Relaxed surfaces of ZnAg2In2S5 (C2)

Miller indices refer to the conventional cell with roughly a = 12.9 Å, b = 5.8 Å, c = 9.1 Å, beta = 135.0°. A slab's termination, or an adsorbate's site, needn't be the most stable one. Unless it was free, the lattice is the bulk crystal's, which may come from another functional.

A (110) slab (12 Ag, 12 In, 30 S and 6 Zn atoms), relaxed in r2SCAN with the first 24 atoms held:
60
Lattice="7.0966 0 0 2.6522 13.5876 0 0 0 29.0294" pbc="T T F"
Ag 3.553 1.729 12.076
Ag 4.879 8.522 12.076
S 4.84 3.931 12.403
S 6.166 10.725 12.403
In 7.17 3.484 13.096
S 1.303 5.678 13.14
In 8.496 10.278 13.096
S 2.629 12.472 13.14
In 3.63 5.329 14.043
In 4.956 12.123 14.043
S 3.452 0.655 14.377
S 4.778 7.449 14.377
Ag 5.875 0.252 14.968
Ag 7.201 7.046 14.968
S 7.223 2.384 15.267
S 8.549 9.178 15.267
Zn 2.297 1.951 15.882
Zn 3.624 8.745 15.882
S 3.449 4.026 16.187
S 4.776 10.82 16.187
Ag 5.892 3.715 16.953
Ag 7.218 10.509 16.953
S 7.179 5.918 17.28
S 8.505 12.712 17.28
S 2.623 2.184 7.464
S 3.823 8.683 7.497
S 6.165 3.823 8.066
S 7.369 10.474 8.099
Ag 1.816 0.11 8.227
In 5.849 8.703 8.744
In 4.655 2.134 8.823
In 2.471 9.949 9.047
In 1.253 3.492 9.149
S 2.456 5.567 9.386
S 3.674 12.046 9.677
Ag 4.819 4.943 9.963
Ag 6.201 11.712 9.974
S 4.859 0.327 10.391
S 6.212 7.074 10.471
Zn 1.358 6.735 10.996
Zn 9.708 13.58 11.039
S 1.101 2.068 11.27
S 2.428 8.832 11.324
S 3.761 7.569 17.943
In 3.731 12.29 17.918
S 2.333 0.854 18.008
In 2.381 5.46 18.002
In 4.647 0.518 18.984
In 6.014 7.146 19.128
S 5.781 2.63 19.319
Ag 2.433 9.153 19.266
S 7.114 9.382 19.292
Ag 1.138 2.609 19.375
S 3.881 11.061 20.071
S 2.435 4.497 20.226
Zn 4.678 4.353 20.357
Zn 6.149 11.084 20.353
Ag 9.138 12.203 20.987
S 5.854 6.019 21.204
S 6.932 13.003 21.198

A (30-2) slab (12 Ag, 12 In, 30 S and 6 Zn atoms), relaxed in r2SCAN:
60
Lattice="5.7617 0 0 0 20.1312 0 0 0 24.7368" pbc="T T F"
S 4.353 16.495 6.785
S 4.152 0.42 7.028
S 4.496 12.294 6.99
S 4.374 8.1 7.288
S 4.19 4.084 7.561
Ag 3.262 10.336 7.685
Ag 3.356 14.42 7.676
In 3.313 18.371 7.747
Zn 3.085 2.079 8.034
In 3.186 6.246 8.161
Ag 5.55 16.172 8.944
Ag 5.474 0.009 9.141
In 5.683 12.384 9.058
Zn 5.56 8.385 9.242
S 1.273 10.175 9.259
S 1.365 2.031 9.442
S 1.453 14.273 9.354
S 1.474 18.25 9.374
In 0.037 4.042 9.502
S 1.149 6.298 9.478
S 4.302 8.222 11.18
In 2.848 10.214 11.205
S 4.171 12.317 11.173
Zn 2.695 14.214 11.281
S 4.164 16.118 11.266
Ag 2.834 1.933 11.548
S 4.327 4.054 11.482
Ag 2.873 6.145 11.475
In 2.784 18.226 11.483
S 4.385 20.083 11.473
Ag 5.715 12.239 13.189
Ag 5.754 8.028 13.262
S 1.446 10.118 13.255
S 1.504 14.221 13.264
In 5.665 16.077 13.254
In 5.729 3.959 13.532
S 1.283 18.186 13.471
Zn 5.576 20.09 13.455
S 1.291 1.856 13.564
S 1.421 5.951 13.557
In 2.917 10.131 15.235
S 4.029 7.875 15.258
S 4.245 12.141 15.294
S 4.355 16.054 15.363
S 4.334 20.031 15.383
S 4.154 3.997 15.477
Zn 2.679 5.788 15.494
Ag 2.593 14.163 15.595
In 2.802 1.789 15.679
Ag 2.669 18.132 15.793
In 0.305 7.927 16.576
Zn 0.204 12.094 16.703
In 0.432 15.933 16.989
Ag 0.381 3.837 17.052
Ag 0.476 19.883 17.06
S 1.309 10.089 17.176
S 1.493 6.073 17.449
S 1.615 1.879 17.746
S 1.271 13.752 17.709
S 1.473 17.809 17.952

A (110) slab (6 Ag, 6 In, 15 S and 3 Zn atoms), relaxed in r2SCAN with the first 10 atoms held:
30
Lattice="6.922 0 0 -1.3596 6.9652 0 0 0 28.2636" pbc="T T F"
Ag 4.545 3.156 12.076
S 2.136 3.998 12.403
S 1.1 0.191 13.14
In 2.129 6.37 13.096
In 0.996 2.542 14.043
S 5.618 3.263 14.377
Ag 5.549 5.718 14.968
S 3.198 6.632 15.267
Zn 4.567 1.881 15.882
S 2.31 2.614 16.187
S 4.253 2.148 7.357
S 2.005 5.242 7.969
Ag 6.447 1.745 8.115
In 3.955 4.103 8.831
In 3.456 0.467 9.057
S 1.237 1.343 9.645
Ag 1.211 3.911 10.031
S 5.689 4.713 10.359
Zn -1.336 6.924 11.098
S 4.7 0.681 11.221
Ag 2.222 5.092 17.121
S -0.227 5.838 17.191
S 5.685 2.11 17.939
In 1.102 1.196 17.995
In 5.731 4.431 19.078
Ag 4.227 0.57 19.318
S 3.398 5.13 19.322
S 2.111 1.473 20.163
Zn 1.887 3.718 20.285
S 0.035 4.593 21.098

A (20-1) slab (4 Ag, 4 In, 10 S and 2 Zn atoms), relaxed in r2SCAN with the first 8 atoms held:
20
Lattice="5.7617 0 0 2.8809 6.294 0 0 0 26.6249" pbc="T T F"
Zn 2.779 5.941 11.106
S 4.22 4.118 11.676
In 2.928 2.083 12.393
S 4.407 0.23 12.942
Ag 5.752 4.641 13.683
S 1.55 2.706 14.347
Ag 5.752 0.77 15.011
S 4.407 5.181 15.753
S 4.811 2.757 7.575
Ag 3.034 4.211 8.096
Ag 3.169 1.408 8.832
S 7.177 5.443 9.295
In 5.726 3.479 9.716
S 1.333 1.479 10.53
In 2.908 3.37 16.313
S 4.091 1.223 16.963
Zn 5.599 5.578 17.711
S 7.112 3.834 18.21
In 6.115 1.586 18.302
S 4.327 6.181 19.482

A (100) slab (12 Ag, 12 In, 30 S and 6 Zn atoms), relaxed in r2SCAN:
60
Lattice="5.7617 0 0 0 17.8274 0 0 0 28.9844" pbc="T T F"
S 4.21 5.11 8.143
S 4.031 14.16 8.159
Ag 5.745 12.544 8.27
S 1.25 2.773 8.89
S 1.744 11.219 9.084
Ag 2.848 1.081 9.165
In 5.323 6.649 9.525
Zn 2.665 4.455 9.63
S 4.404 8.902 9.739
In 5.442 15.402 9.653
Zn 2.832 13.057 9.896
S 4.729 17.72 9.919
S 1.557 6.138 10.802
In 0.147 10.493 10.816
S 1.718 14.936 10.818
In 0.108 1.967 10.867
S 4.084 3.508 11.633
Ag 3 8.045 11.658
S 4.325 12.339 11.669
Ag 2.929 17.048 11.666
Ag 5.736 5.241 12.565
Ag 0.04 14.24 12.618
S 1.356 0.893 12.764
S 1.399 9.726 12.847
S 4.436 7.194 13.611
In 2.988 11.512 13.63
S 4.416 16.122 13.582
In 2.954 2.63 13.676
Zn 5.677 0.017 14.459
S 1.507 4.457 14.492
Zn 5.677 8.896 14.526
S 1.594 13.371 14.492
In 2.954 6.284 15.308
S 4.436 1.72 15.373
S 4.416 10.619 15.402
In 2.988 15.229 15.355
S 1.399 17.016 16.138
S 1.356 8.021 16.22
Ag 5.736 3.672 16.419
Ag 0.04 12.501 16.366
Ag 3 0.869 17.327
Ag 2.929 9.694 17.319
S 4.325 14.402 17.315
S 4.084 5.406 17.352
In 0.108 6.947 18.118
S 1.557 2.776 18.183
S 1.718 11.806 18.167
In 0.147 16.248 18.169
S 4.729 9.021 19.065
Zn 2.832 13.684 19.089
S 4.404 0.011 19.246
In 5.442 11.339 19.331
Zn 2.665 4.459 19.355
In 5.323 2.265 19.459
Ag 2.848 7.833 19.82
S 1.744 15.522 19.9
S 1.25 6.14 20.094
Ag 5.745 14.197 20.715
S 4.21 3.804 20.841
S 4.031 12.582 20.825
